Relaxed crystal structures

CsZr2(AsO4)3 (R-3c), relaxed in r2SCAN+rVV10:
{"group": "R-3c", "cell": {"a": 8.859, "c": 25.912}, "sites": [["Cs", "6b", 0, 0, 0], ["Zr", "12c", 0, 0, 0.1515], ["As", "18e", 0.2749, 0, 0.25], ["O", "36f", 0.0322, 0.2007, 0.896], ["O", "36f", 0.0788, 0.215, 0.2001]]}

LiGe2(AsO4)3 (R-3c), relaxed in r2SCAN+rVV10:
{"group": "R-3c", "cell": {"a": 8.629, "c": 20.761}, "sites": [["Li", "6b", 0, 0, 0], ["Ge", "12c", 0, 0, 0.1375], ["As", "18e", 0.2866, 0, 0.25], ["O", "36f", 0.1738, 0.9799, 0.1821], ["O", "36f", 0.1764, 0.1502, 0.0779]]}

GaAsO4 (P21/c), relaxed in r2SCAN+rVV10:
{"group": "P2_1/c", "cell": {"a": 5.793, "b": 4.433, "c": 5.26, "beta": 123.16}, "sites": [["Ga", "2a", 0, 0, 0], ["As", "2b", 0.5, 0, 0], ["O", "4e", 0.1701, 0.3239, 0.3068], ["O", "4e", 0.6429, 0.2866, 0.3119]]}

AlAsO4 (P21/c), relaxed in r2SCAN+rVV10:
{"group": "P2_1/c", "cell": {"a": 5.644, "b": 4.349, "c": 5.202, "beta": 123.09}, "sites": [["Al", "2a", 0, 0, 0], ["As", "2b", 0.5, 0, 0], ["O", "4e", 0.164, 0.3149, 0.3092], ["O", "4e", 0.6504, 0.2928, 0.3106]]}

AlAsO4 (P2/c), relaxed in r2SCAN:
{"group": "P2/c", "cell": {"a": 4.284, "b": 5.251, "c": 4.697, "beta": 92}, "sites": [["Al", "2f", 0.5, 0.6518, 0.25], ["As", "2e", 0, 0.1608, 0.25], ["O", "4g", 0.2267, 0.1114, 0.9283], ["O", "4g", 0.2635, 0.3799, 0.4122]]}

GaAsO4 (P2/c), relaxed in r2SCAN+rVV10:
{"group": "P2/c", "cell": {"a": 4.374, "b": 5.346, "c": 4.766, "beta": 92.91}, "sites": [["Ga", "2f", 0.5, 0.6616, 0.25], ["As", "2e", 0, 0.1582, 0.25], ["O", "4g", 0.2223, 0.1053, 0.9352], ["O", "4g", 0.257, 0.3771, 0.407]]}

GaAlAs2O8 (P-1), relaxed in r2SCAN:
{"group": "P-1", "cell": {"a": 4.335, "b": 5.303, "c": 9.477, "alpha": 90.04, "beta": 92.5, "gamma": 90.03}, "sites": [["Al", "2i", 0.501, 0.6541, 0.1241], ["Ga", "2i", 0.4992, 0.6592, 0.6257], ["As", "2i", 0.0022, 0.1618, 0.1226], ["As", "2i", -0.0024, 0.1573, 0.6276], ["O", "2i", 0.2247, 0.1053, 0.468], ["O", "2i", 0.2237, 0.1115, 0.9641], ["O", "2i", 0.7845, 0.1109, 0.282], ["O", "2i", 0.7682, 0.1065, 0.7863], ["O", "2i", 0.2602, 0.3845, 0.2005], ["O", "2i", 0.2609, 0.3719, 0.7089], ["O", "2i", 0.7343, 0.3777, 0.044], ["O", "2i", 0.7452, 0.3789, 0.5468]]}

GaAlAs2O8 (P-1), relaxed in r2SCAN+rVV10:
{"group": "P-1", "cell": {"a": 4.324, "b": 5.291, "c": 9.462, "alpha": 90.04, "beta": 92.43, "gamma": 90.03}, "sites": [["Al", "2i", 0.5011, 0.6543, 0.1241], ["Ga", "2i", 0.4992, 0.6594, 0.6257], ["As", "2i", 0.0022, 0.162, 0.1226], ["As", "2i", -0.0024, 0.1576, 0.6275], ["O", "2i", 0.2253, 0.105, 0.4679], ["O", "2i", 0.2243, 0.1113, 0.9639], ["O", "2i", 0.7839, 0.1106, 0.2821], ["O", "2i", 0.7674, 0.1063, 0.7864], ["O", "2i", 0.2598, 0.3851, 0.2007], ["O", "2i", 0.2607, 0.3724, 0.709], ["O", "2i", 0.7345, 0.3781, 0.0439], ["O", "2i", 0.7456, 0.3795, 0.5466]]}

GaAlAs2O8 (P-1), relaxed in r2SCAN+rVV10:
{"group": "P-1", "cell": {"a": 5.72, "b": 4.39, "c": 5.234, "alpha": 90.18, "beta": 123.14, "gamma": 90.02}, "sites": [["Al", "1a", 0, 0, 0], ["Ga", "1g", 0, 0.5, 0.5], ["As", "1d", 0.5, 0, 0], ["As", "1h", 0.5, 0.5, 0.5], ["O", "2i", 0.1697, 0.3126, 0.3061], ["O", "2i", 0.1648, 0.1741, 0.8102], ["O", "2i", 0.6428, 0.29, 0.3093], ["O", "2i", 0.6505, 0.2109, 0.8131]]}

GaAlAs2O8 (P-31m), relaxed in r2SCAN+rVV10:
{"group": "P-31m", "cell": {"a": 9.464, "c": 4.252}, "sites": [["Al", "1a", 0, 0, 0], ["Ga", "3f", 0.5, 0, 0], ["Al", "2d", "1/3", "2/3", 0.5], ["As", "6j", 0.1689, 0.8311, 0.5], ["O", "6k", 0.1709, 0, 0.2659], ["O", "6k", 0.6803, 0, 0.2626], ["O", "12l", 0.4948, 0.1718, 0.2639]]}
